Relaxed point defects in Fe3Co4Ga (P4/mmm)

Each is one defect in a periodic cell, named by the atoms that it adds and removes. Nearby atoms may have rearranged, and its site needn't be the most stable one. Unless it was free, the lattice is the bulk crystal's, which may come from another functional.

One Co vacancy (Co31Fe24Ga8, net moment 116.7 μB), relaxed in r2SCAN:
63
Lattice="0 8.0312 -5.69 8.0312 0 -5.69 0 -8.0312 -5.69" pbc="T T T"
Ga 6.117 2.008 -14.287
Ga 6.024 -2.008 -14.222
Fe 4.013 0.003 -14.22
Co 6.028 -4.018 -12.758
Co 4.016 -2.008 -12.764
Co 2.003 0.003 -12.758
Co 6.026 0.012 -12.774
Co 4.021 2.008 -12.766
Co 6.026 4.003 -12.774
Fe 6.028 -2.005 -11.385
Fe 4.018 0.003 -11.383
Fe 6.016 2.008 -11.375
Fe 6.065 -6.023 -11.346
Fe 0 0.057 -11.338
Fe 1.966 2.008 -11.346
Co 6.013 -3.998 -9.997
Co 4.016 -2.008 -9.995
Co 2.018 -0.018 -9.997
Co 6.023 0 -9.994
Co 3.998 2.008 -9.985
Co 6.023 4.016 -9.994
Fe 0 0.046 -8.564
Ga 1.914 2.008 -8.597
Fe 0 3.97 -8.564
Ga 2.012 -6.023 -8.532
Fe 0 -4.008 -8.529
Fe 4.013 -4.019 -8.53
Ga 2.007 -2.008 -8.532
Ga 6.024 -2.007 -8.532
Fe 4.018 0.003 -8.53
Ga 6.019 2.008 -8.532
Fe 4.018 4.012 -8.53
Ga 2.007 6.024 -8.532
Co 0 -6.023 -7.079
Co 2.003 -4.018 -7.068
Co 0 -2.007 -7.071
Co 4.016 -2.008 -7.074
Co 2.005 0.012 -7.084
Co 6.028 0.003 -7.068
Co 4.01 2.008 -7.076
Co 2.005 4.003 -7.084
Co 0 6.023 -7.071
Co 0 2.008 -7.037
Fe 4.018 -4.018 -5.693
Fe 2.003 -2.005 -5.695
Fe 6.028 -2.011 -5.695
Fe 0 -0.004 -5.686
Fe 4.013 0.003 -5.693
Fe 2.015 2.008 -5.685
Fe 0 4.019 -5.686
Fe 4.013 4.013 -5.693
Fe 2.003 6.021 -5.695
Fe 0 -4.073 -5.648
Co 2.018 -3.998 -4.307
Co 0 -2.013 -4.303
Co 4.016 -2.008 -4.305
Co 2.009 0 -4.304
Co 6.013 -0.018 -4.307
Co 0 2.008 -4.297
Co 4.033 2.008 -4.295
Co 2.009 4.016 -4.304
Co 0 6.029 -4.303
Fe 0 -0.008 -2.839
